Relaxed structures from a DFT study of the (32-53) twin boundary in WC-type TaN

They can include metastable forms and reference structures, such as a clean host or a free molecule. Learned potentials proposed many of the starting structures, and made any amorphous part.

One form of the boundary (52 N and 52 Ta atoms), relaxed in r2SCAN:
104
Lattice="4.1164 0 0 0.901 10.492 0 0 0 27.1902" pbc="T T T"
N 2.666 8.825 0.011
Ta 2.784 0.277 0.438
N 1.699 4.851 0.503
Ta 2.71 6.797 0.918
N 0.724 0.888 1.023
Ta 1.735 2.823 1.433
N 0.653 7.417 1.497
Ta 1.662 9.355 1.927
N 3.802 3.445 2.007
Ta 0.693 5.387 2.411
N 3.718 9.974 2.512
Ta 3.832 1.399 2.948
N 2.755 6.011 2.989
Ta 3.763 7.944 3.412
N 1.768 2.03 3.538
Ta 2.794 3.994 3.918
N 1.685 8.563 4.005
N 0.742 4.61 4.479
Ta 2.703 10.48 4.466
N 3.894 0.595 4.95
Ta 1.762 6.556 4.898
Ta 0.724 2.543 5.443
N 3.838 7.163 5.442
N 2.906 3.348 5.883
Ta 4.727 9.081 5.943
Ta 3.92 5.187 6.426
N 2.687 9.457 6.438
N 1.873 5.777 6.922
Ta 1.634 0.621 7.59
Ta 2.489 7.608 7.593
Ta 1.944 3.684 7.694
N 3.733 0.13 8.063
N 4.227 4.083 8.527
Ta 3.528 1.987 9.076
N 1.393 7.865 9.192
Ta 4.386 5.971 9.492
N 1.479 1.349 9.648
Ta 1.258 9.868 9.996
N 2.369 5.404 10.17
Ta 1.347 3.435 10.54
N 3.333 9.373 10.704
Ta 2.323 7.409 11.006
N 3.411 2.81 11.124
Ta 2.388 0.851 11.533
N 4.369 6.782 11.579
Ta 3.357 4.856 12.009
N 0.326 0.241 12.1
Ta 4.327 8.813 12.527
N 1.304 4.231 12.613
Ta 0.292 2.28 13.02
N 2.278 8.19 13.12
Ta 1.261 6.258 13.523
N 2.351 1.667 13.606
Ta 2.233 10.215 14.033
N 3.318 5.642 14.098
Ta 2.307 3.695 14.513
N 4.293 9.605 14.618
Ta 3.283 7.669 15.028
N 4.364 3.075 15.092
Ta 3.355 1.138 15.522
N 1.215 7.047 15.602
Ta 4.324 5.105 16.006
N 1.299 0.518 16.107
Ta 1.185 9.093 16.543
N 2.263 4.481 16.584
Ta 1.254 2.548 17.007
N 3.249 8.462 17.133
Ta 2.223 6.498 17.513
N 3.332 1.929 17.6
Ta 2.315 0.012 18.061
N 4.275 5.882 18.074
Ta 3.255 3.936 18.493
N 1.123 9.897 18.545
N 1.18 3.329 19.037
Ta 4.294 7.949 19.038
Ta 0.29 1.411 19.538
N 2.111 7.144 19.478
N 2.331 1.035 20.033
Ta 1.098 5.305 20.021
N 3.144 4.715 20.517
Ta 2.529 2.884 21.188
Ta 3.384 9.871 21.185
Ta 3.073 6.808 21.289
N 1.285 10.362 21.658
N 0.79 6.41 22.123
Ta 1.489 8.505 22.671
N 3.624 2.627 22.787
Ta 0.631 4.521 23.087
N 3.539 9.143 23.243
Ta 3.759 0.624 23.591
N 2.649 5.088 23.765
Ta 3.671 7.057 24.135
N 1.684 1.119 24.299
Ta 2.694 3.084 24.601
N 1.606 7.682 24.719
Ta 2.629 9.641 25.128
N 0.648 3.71 25.174
Ta 1.661 5.636 25.604
N 4.691 10.251 25.695
Ta 0.69 1.679 26.122
N 3.714 6.261 26.208
Ta 4.725 8.212 26.615
N 2.739 2.302 26.715
Ta 3.757 4.234 27.118

One form of the boundary (50 N and 50 Ta atoms), relaxed in r2SCAN:
100
Lattice="4.1164 0 0 0.901 10.492 0 0 0 25.9919" pbc="T T T"
Ta 2.647 0.161 0.396
N 1.554 4.736 0.512
Ta 2.562 6.663 0.922
N 0.591 0.78 0.975
Ta 1.599 2.725 1.418
N 4.628 7.28 1.493
Ta 1.522 9.224 1.874
N 3.653 3.344 2.006
N 3.59 9.849 2.441
Ta 0.548 5.244 2.457
Ta 3.691 1.312 2.868
N 2.598 5.875 3.049
Ta 3.627 7.824 3.405
N 1.624 1.939 3.498
N 1.56 8.443 3.948
Ta 2.635 3.861 4.014
Ta 2.587 10.388 4.299
N 0.62 4.456 4.482
N 3.769 0.505 4.804
Ta 1.548 6.402 4.984
Ta 0.522 2.433 5.405
N 3.749 7.198 5.388
Ta 4.726 9.081 5.859
N 2.675 9.434 6.248
N 2.723 2.797 6.26
Ta 1.782 0.726 7.083
Ta 2.789 7.519 7.297
Ta 2.6 4.613 7.372
N 3.88 0.169 7.581
N 0.553 4.134 8.033
Ta 3.712 2.172 8.382
N 1.293 8.021 8.51
Ta 4.554 6.065 8.903
N 1.613 1.549 9.025
Ta 1.348 9.994 9.427
N 2.538 5.456 9.484
Ta 1.524 3.56 9.915
N 3.44 9.499 10.089
Ta 2.444 7.515 10.379
N 3.58 2.939 10.496
Ta 2.531 0.989 10.912
N 4.502 6.889 10.978
Ta 3.51 4.966 11.412
N 0.46 0.373 11.483
Ta 4.452 8.917 11.906
N 1.456 4.346 11.997
Ta 0.437 2.411 12.405
N 2.409 8.3 12.499
Ta 1.405 6.371 12.913
N 2.49 1.796 12.978
Ta 2.37 10.331 13.392
N 3.463 5.756 13.508
Ta 2.456 3.829 13.918
N 4.426 9.712 13.971
Ta 3.418 7.767 14.414
N 0.39 3.212 14.489
Ta 3.495 1.268 14.87
N 1.365 7.148 15.002
N 1.427 0.643 15.437
Ta 4.469 5.248 15.453
Ta 1.326 9.18 15.864
N 2.419 4.617 16.044
Ta 1.391 2.668 16.401
N 3.393 8.553 16.494
N 3.457 2.049 16.944
Ta 2.382 6.631 17.01
Ta 2.431 0.104 17.295
N 4.397 6.036 17.478
N 1.248 9.987 17.8
Ta 3.469 4.09 17.98
N 1.268 3.294 18.384
Ta 4.496 8.059 18.401
Ta 0.291 1.411 18.855
N 2.342 1.058 19.244
N 2.294 7.695 19.256
Ta 3.236 9.766 20.079
Ta 2.228 2.973 20.293
Ta 2.418 5.879 20.368
N 1.137 10.323 20.577
N 4.464 6.358 21.029
Ta 1.306 8.32 21.377
N 3.725 2.471 21.506
Ta 0.463 4.428 21.899
N 3.404 8.943 22.021
Ta 3.669 0.498 22.423
N 2.479 5.036 22.48
Ta 3.493 6.932 22.911
N 1.577 0.993 23.085
Ta 2.573 2.977 23.375
N 1.438 7.553 23.492
Ta 2.487 9.503 23.908
N 0.515 3.603 23.973
Ta 1.508 5.526 24.408
N 4.558 10.119 24.479
Ta 0.565 1.575 24.902
N 3.562 6.146 24.993
Ta 4.581 8.081 25.401
N 2.608 2.192 25.495
Ta 3.612 4.121 25.909
N 2.528 8.696 25.974

One form of the boundary (98 N and 98 Ta atoms), relaxed in r2SCAN:
196
Lattice="8.2328 0 0 -3.2154 10.492 0 0 0 25.624" pbc="T T T"
Ta -0.115 7.957 0.007
Ta 4.004 7.957 0.017
N 2.025 2.082 0.087
N 6.138 2.071 0.088
Ta -1.075 4.011 0.502
Ta 3.036 4.014 0.499
N -2.168 8.58 0.6
N 1.947 8.579 0.603
Ta 2.059 0.034 1.011
Ta 6.169 0.032 1.017
N 0.982 4.63 1.087
N 5.097 4.628 1.083
Ta 1.985 6.554 1.517
Ta 6.106 6.551 1.503
N 0.002 0.65 1.59
N 4.121 0.659 1.579
Ta 1.018 2.613 2.003
Ta 5.137 2.608 1.993
N -0.082 7.172 2.096
N 4.045 7.169 2.092
Ta 0.936 9.094 2.517
Ta 5.055 9.089 2.52
N 3.081 3.245 2.585
N 7.203 3.22 2.577
Ta -0.024 5.155 3.024
Ta 4.09 5.169 3.021
N -1.117 9.728 3.083
N 2.988 9.72 3.108
Ta 3.114 1.229 3.458
Ta 7.218 1.177 3.482
N 2.017 5.805 3.643
N 6.164 5.761 3.555
N 1.079 1.831 4.035
N 5.193 1.811 4.036
Ta -1.084 7.661 4.051
Ta 3.012 7.693 4.056
Ta 6.218 3.745 4.503
N 0.982 8.265 4.494
N 5.165 8.27 4.516
Ta 2.085 3.805 4.563
Ta 1.905 10.224 5.017
Ta -2.103 10.277 4.95
N 0.043 4.343 5.146
N 4.186 4.386 5.075
N 3.23 0.591 5.431
N 7.341 0.464 5.471
Ta 5.098 6.293 5.548
Ta 0.816 6.39 5.634
Ta 0.055 2.302 5.933
Ta 4.19 2.382 5.935
N -1.162 6.615 6.054
N 6.305 2.838 6.417
N 2.227 2.909 6.448
N -1.309 9.272 6.559
Ta 2.741 7.823 7.237
Ta 6.243 0.721 7.332
Ta 2.218 0.833 7.327
Ta -1.11 4.481 7.393
N 4.259 6.494 7.38
Ta 2.968 4.676 7.633
Ta 5.213 8.994 7.581
N 0.141 0.431 8.033
N 4.194 0.217 8.123
Ta -0.055 8.765 8.246
N 5.183 4.226 8.462
N 1.043 4.267 8.473
Ta 4.194 2.19 8.886
Ta 0.073 2.292 8.896
N 1.862 8.14 9.029
N -1.999 8.16 9.043
Ta 0.99 6.185 9.268
Ta 5.134 6.186 9.25
N 2.133 1.648 9.438
N 6.236 1.607 9.407
Ta 2.017 10.119 9.845
N -1.064 5.621 9.876
N 3.085 5.617 9.883
Ta -2.14 10.199 9.899
Ta 2.077 3.693 10.303
Ta 6.184 3.688 10.275
N -0.071 9.57 10.438
N 4.063 9.609 10.535
Ta -1.073 7.62 10.82
Ta 3.039 7.641 10.781
N 0.016 3.064 10.919
N 4.133 3.064 10.924
Ta 3.115 1.108 11.346
Ta 7.219 1.101 11.352
N 0.979 7 11.391
N 5.08 7.013 11.372
Ta -0.043 5.08 11.809
Ta 4.079 5.088 11.801
N 1.046 0.5 11.94
N 5.167 0.493 11.917
Ta 0.94 9.034 12.322
Ta 5.044 9.042 12.338
N 2.028 4.467 12.403
N 6.139 4.467 12.391
Ta 1.013 2.535 12.829
Ta 5.132 2.535 12.819
N -1.12 8.421 12.9
N 2.993 8.41 12.899
Ta 1.981 6.478 13.311
Ta 6.092 6.481 13.314
N 3.071 1.913 13.415
N 7.185 1.913 13.412
Ta -1.152 10.46 13.829
Ta 2.959 10.458 13.823
N -0.079 5.864 13.895
N 4.036 5.862 13.899
Ta -1.089 3.941 14.315
Ta 3.032 3.938 14.329
N 0.896 9.833 14.391
N 5.015 9.842 14.402
Ta -0.12 7.884 14.805
Ta 4 7.879 14.815
N 0.973 3.323 14.904
N 5.1 3.32 14.908
Ta -0.037 1.403 15.332
Ta 4.081 1.398 15.329
N 1.937 7.247 15.397
N -2.186 7.272 15.389
Ta 0.928 5.323 15.833
Ta 5.041 5.337 15.836
N 2.03 0.772 15.92
N 6.134 0.764 15.895
Ta -2.2 9.315 16.294
Ta 1.904 9.263 16.27
N -1.147 4.731 16.367
N 3 4.687 16.455
N -0.176 8.681 16.848
N 3.938 8.661 16.847
Ta 2.006 2.799 16.868
Ta 6.101 2.831 16.863
N -0.148 2.222 17.328
N 4.035 2.227 17.306
Ta -1.201 6.747 17.315
Ta 2.932 6.687 17.375
Ta 7.12 0.215 17.762
Ta 3.113 0.268 17.829
N 0.832 6.106 17.887
N 4.974 6.149 17.958
N 1.788 9.901 18.243
N -2.324 10.028 18.283
Ta 4.201 4.102 18.446
Ta -0.08 4.2 18.36
Ta 0.827 8.11 18.747
Ta 4.962 8.19 18.745
N 6.179 3.877 18.866
N -1.288 7.654 19.229
N 2.79 7.583 19.26
N 6.327 1.22 19.371
Ta 2.276 2.669 20.049
Ta 2.799 9.659 20.139
Ta -1.226 9.771 20.144
N 0.758 3.998 20.192
Ta 6.128 6.011 20.205
Ta -0.195 1.498 20.393
Ta 2.049 5.816 20.445
N 4.877 10.061 20.845
N 0.824 10.275 20.935
Ta 5.073 1.727 21.058
N 3.974 6.225 21.285
N -0.166 6.266 21.274
Ta 4.944 8.2 21.708
Ta 0.824 8.302 21.698
N 3.156 2.352 21.841
N 7.016 2.332 21.855
Ta -0.117 4.306 22.062
Ta 4.028 4.307 22.08
N 2.884 8.844 22.25
N -1.218 8.885 22.219
Ta 7.158 0.293 22.711
Ta 3 0.374 22.657
N 1.932 4.875 22.695
N 6.081 4.871 22.688
Ta -1.167 6.804 23.087
Ta 2.941 6.799 23.115
N 0.954 0.883 23.347
N 5.088 0.922 23.25
Ta 1.979 2.851 23.593
Ta 6.09 2.872 23.632
N 0.884 7.428 23.736
N 5.002 7.428 23.731
N -0.063 3.479 24.184
N 4.038 3.492 24.203
Ta -2.202 9.391 24.164
Ta 1.903 9.384 24.158
Ta 0.939 5.404 24.613
Ta 5.06 5.412 24.621
N -0.149 9.999 24.729
N 3.972 9.992 24.752
Ta 4.077 1.458 25.134
Ta -0.027 1.45 25.151
N -1.122 6.025 25.203
N 2.989 6.025 25.215

One form of the boundary (48 N and 48 Ta atoms), relaxed in r2SCAN:
96
Lattice="4.1164 0 0 0.901 10.492 0 0 0 25.5242" pbc="T T T"
N 1.991 2.177 0.064
Ta 3.005 4.116 0.478
N 1.917 8.695 0.571
Ta 2.023 0.143 0.977
N 0.949 4.735 1.064
Ta 1.956 6.661 1.477
N 4.087 0.761 1.554
Ta 0.986 2.714 1.977
N 4.007 7.281 2.06
Ta 0.911 9.206 2.492
N 3.049 3.336 2.565
Ta 4.061 5.271 2.988
N 2.966 9.841 3.068
Ta 3.07 1.306 3.444
N 2.016 5.893 3.558
N 1.046 1.916 4.014
Ta 3.01 7.782 3.99
Ta 2.064 3.893 4.52
N 1.023 8.363 4.514
Ta 1.897 10.336 4.961
N 4.153 4.496 5.083
N 3.181 0.606 5.396
Ta 0.782 6.454 5.539
Ta 4.143 2.438 5.914
N 2.192 2.95 6.392
Ta 2.221 0.747 7.27
N 4.216 6.593 7.39
Ta 3.05 4.591 7.592
N 0.121 0.148 7.991
Ta 4.078 8.597 8.22
N 1.102 4.159 8.456
Ta 4.218 2.12 8.807
N 2.104 8.091 8.897
Ta 1.061 6.116 9.202
N 2.142 1.535 9.349
N 3.106 5.499 9.816
Ta 2.021 10.056 9.751
Ta 2.103 3.586 10.233
N 4.084 9.437 10.313
Ta 3.066 7.518 10.737
N 4.159 2.954 10.852
Ta 3.136 0.998 11.258
N 1.014 6.901 11.323
Ta 4.112 4.975 11.742
N 1.085 0.38 11.836
Ta 0.968 8.926 12.246
N 2.057 4.36 12.331
Ta 1.044 2.419 12.744
N 3.026 8.315 12.826
Ta 2.012 6.376 13.241
N 3.1 1.797 13.333
Ta 2.994 10.349 13.74
N 4.068 5.757 13.826
Ta 3.061 3.831 14.239
N 0.93 9.731 14.316
Ta 4.032 7.778 14.739
N 1.011 3.211 14.822
Ta 4.106 1.286 15.254
N 1.969 7.156 15.328
Ta 0.957 5.221 15.75
N 2.051 0.651 15.83
Ta 1.948 9.186 16.206
N 3.002 4.599 16.32
Ta 2.007 2.71 16.752
N 3.971 8.576 16.776
N 3.994 2.129 17.276
Ta 2.954 6.599 17.282
Ta 3.12 0.156 17.723
N 0.865 5.996 17.845
N 1.836 9.886 18.158
Ta 4.236 4.038 18.301
Ta 0.874 8.055 18.676
N 2.825 7.542 19.154
Ta 2.796 9.745 20.032
N 0.801 3.899 20.152
Ta 1.967 5.901 20.354
N 4.896 10.344 20.753
Ta 0.94 1.895 20.982
N 3.916 6.333 21.218
Ta 0.799 8.372 21.569
N 2.913 2.402 21.659
Ta 3.957 4.376 21.964
N 2.875 8.957 22.111
Ta 2.996 0.436 22.513
N 1.912 4.993 22.578
Ta 2.915 6.906 22.995
N 0.934 1.055 23.075
Ta 1.951 2.974 23.499
N 0.858 7.538 23.614
Ta 1.881 9.494 24.02
N 4.003 3.591 24.085
Ta 0.905 5.518 24.504
N 3.932 10.112 24.598
Ta 4.05 1.566 25.008
N 2.96 6.132 25.093
Ta 3.974 8.073 25.506

The cleaved cell (52 N and 52 Ta atoms, net moment 0.5 μB), relaxed in r2SCAN with forces of up to 0.17 eV/Å left:
104
Lattice="4.1164 0 0 0.901 10.492 0 0 0 40.1902" pbc="T T F"
Ta 1.386 0.459 7.148
N 3.281 6.462 7.313
N 3.483 0.035 7.598
Ta 2.406 4.586 7.604
Ta 3.29 8.389 8.005
N 0.346 4.017 8.167
Ta 3.432 2.024 8.492
N 1.294 7.948 8.695
Ta 4.395 6 9.01
N 1.397 1.367 9.073
Ta 1.231 9.922 9.521
N 2.344 5.331 9.617
Ta 1.325 3.418 10.009
N 3.302 9.3 10.096
Ta 2.285 7.382 10.539
N 3.382 2.784 10.598
Ta 2.363 0.848 11.011
N 4.358 6.76 11.124
Ta 3.346 4.816 11.529
N 0.308 0.231 11.596
Ta 4.307 8.786 12.029
N 1.285 4.2 12.099
Ta 0.27 2.258 12.51
N 2.251 8.173 12.612
Ta 1.245 6.233 13.024
N 2.327 1.644 13.093
Ta 2.218 10.199 13.52
N 3.302 5.614 13.6
Ta 2.291 3.668 14.009
N 4.275 9.583 14.106
Ta 3.267 7.647 14.527
N 4.348 3.05 14.587
Ta 3.339 1.115 15.015
N 1.2 7.025 15.099
Ta 4.308 5.081 15.504
N 1.284 0.495 15.596
Ta 1.17 9.071 16.036
N 2.246 4.456 16.079
Ta 1.239 2.524 16.502
N 3.233 8.439 16.624
Ta 2.208 6.475 17.009
N 3.316 1.905 17.093
N 4.26 5.859 17.569
Ta 3.201 10.48 17.555
Ta 3.239 3.912 17.99
N 1.11 9.872 18.037
N 1.164 3.305 18.532
Ta 4.28 7.927 18.532
Ta 0.273 1.387 19.032
N 2.097 7.122 18.973
N 2.314 1.011 19.524
Ta 1.082 5.282 19.517
N 3.129 4.692 20.012
Ta 2.507 2.858 20.68
Ta 3.365 9.849 20.678
Ta 3.057 6.785 20.784
N 1.268 10.341 21.151
N 0.775 6.389 21.617
Ta 1.469 8.484 22.164
N 3.607 2.604 22.278
Ta 0.613 4.498 22.578
N 3.518 9.122 22.738
Ta 3.737 0.604 23.08
N 2.628 5.071 23.259
Ta 3.649 7.038 23.629
N 1.661 1.098 23.79
Ta 2.669 3.065 24.088
N 1.585 7.662 24.214
Ta 2.607 9.621 24.62
N 0.623 3.69 24.668
Ta 1.638 5.616 25.096
N 4.669 10.229 25.19
Ta 0.667 1.658 25.61
N 3.69 6.24 25.705
Ta 4.704 8.19 26.111
N 2.715 2.282 26.206
Ta 3.731 4.215 26.606
N 2.647 8.802 26.698
Ta 2.764 0.255 27.119
N 1.671 4.827 27.186
Ta 2.687 6.772 27.608
N 0.704 0.868 27.706
Ta 1.707 2.804 28.106
N 4.749 7.392 28.188
Ta 1.644 9.333 28.606
N 3.77 3.427 28.687
Ta 0.659 5.357 29.09
N 3.706 9.952 29.187
Ta 3.818 1.386 29.625
N 2.722 5.981 29.675
Ta 3.759 7.925 30.109
N 1.741 2.011 30.217
Ta 2.752 3.941 30.592
N 1.684 8.555 30.69
Ta 2.684 10.459 31.139
N 0.68 4.576 31.193
N 3.91 0.582 31.629
Ta 1.749 6.51 31.591
Ta 0.692 2.56 32.119
N 3.9 7.123 32.134
N 2.857 3.259 32.633
Ta 4.623 9.143 32.595
Ta 3.67 5.087 32.959
N 2.748 9.635 33.042

The cleaved cell (52 N and 52 Ta atoms, net moment 1.9 μB), relaxed in r2SCAN:
104
Lattice="4.1164 0 0 0.901 10.492 0 0 0 40.1902" pbc="T T F"
Ta 2.39 4.399 6.913
N 0.341 3.952 7.361
Ta 3.41 1.988 7.843
N 1.213 7.898 8.023
Ta 4.476 6.043 8.187
N 1.369 1.391 8.394
Ta 1.198 9.803 8.75
N 2.395 5.353 8.813
Ta 1.315 3.395 9.278
N 3.307 9.343 9.446
Ta 2.304 7.41 9.743
N 3.377 2.768 9.834
Ta 2.337 0.823 10.261
N 4.378 6.749 10.356
Ta 3.352 4.83 10.748
N 0.296 0.214 10.842
N 1.291 4.2 11.334
Ta 4.308 8.784 11.277
Ta 0.261 2.244 11.761
N 2.263 8.157 11.855
N 2.321 1.634 12.339
Ta 1.253 6.225 12.257
N 3.305 5.607 12.833
Ta 2.211 10.185 12.772
Ta 2.29 3.662 13.247
N 4.272 9.574 13.357
N 4.347 3.044 13.827
Ta 3.268 7.636 13.767
Ta 3.336 1.106 14.261
N 1.201 7.014 14.337
Ta 4.309 5.071 14.743
N 1.282 0.487 14.843
N 2.246 4.447 15.32
Ta 1.168 9.06 15.28
Ta 1.239 2.516 15.746
N 3.232 8.428 15.866
Ta 2.207 6.465 16.248
N 3.317 1.897 16.334
N 4.258 5.85 16.808
Ta 3.201 10.472 16.795
Ta 3.241 3.905 17.235
N 1.107 9.862 17.282
N 1.171 3.297 17.786
Ta 4.276 7.916 17.771
N 2.093 7.114 18.21
Ta 0.28 1.375 18.279
N 2.321 0.994 18.756
Ta 1.079 5.279 18.761
N 3.124 4.69 19.252
Ta 2.466 2.851 19.902
Ta 3.361 9.84 19.916
Ta 3.048 6.784 20.022
N 1.26 10.338 20.387
N 0.76 6.39 20.863
Ta 1.459 8.481 21.402
N 3.577 2.596 21.509
Ta 0.587 4.497 21.81
N 3.507 9.12 21.974
Ta 3.724 0.605 22.317
N 2.61 5.065 22.494
Ta 3.636 7.034 22.864
N 1.649 1.097 23.026
Ta 2.653 3.062 23.324
N 1.571 7.658 23.45
N 0.607 3.688 23.902
Ta 2.594 9.618 23.856
Ta 1.624 5.613 24.333
N 4.655 10.227 24.425
Ta 0.653 1.657 24.846
N 3.675 6.236 24.94
Ta 4.688 8.184 25.343
N 2.703 2.28 25.441
Ta 3.719 4.211 25.844
N 2.631 8.799 25.931
Ta 2.751 0.254 26.351
N 1.659 4.828 26.428
Ta 2.67 6.767 26.839
N 0.691 0.862 26.936
Ta 1.703 2.802 27.347
N 4.729 7.381 27.42
Ta 1.628 9.326 27.842
N 3.762 3.421 27.933
Ta 0.646 5.355 28.338
N 3.691 9.944 28.427
Ta 3.8 1.393 28.841
N 2.709 5.977 28.919
Ta 3.717 7.909 29.324
N 1.744 2.011 29.42
Ta 2.759 3.937 29.858
N 1.663 8.533 29.909
Ta 2.7 10.477 30.344
N 0.683 4.563 30.447
Ta 1.692 6.492 30.824
N 3.841 0.615 30.924
Ta 0.723 2.52 31.371
N 3.737 7.127 31.426
Ta 4.807 9.061 31.826
N 2.851 3.134 31.863
Ta 3.751 5.11 32.352
N 2.842 9.674 32.369
Ta 2.66 1.203 32.83
N 1.798 5.808 32.865
Ta 2.613 7.636 33.192
N 0.788 1.694 33.277
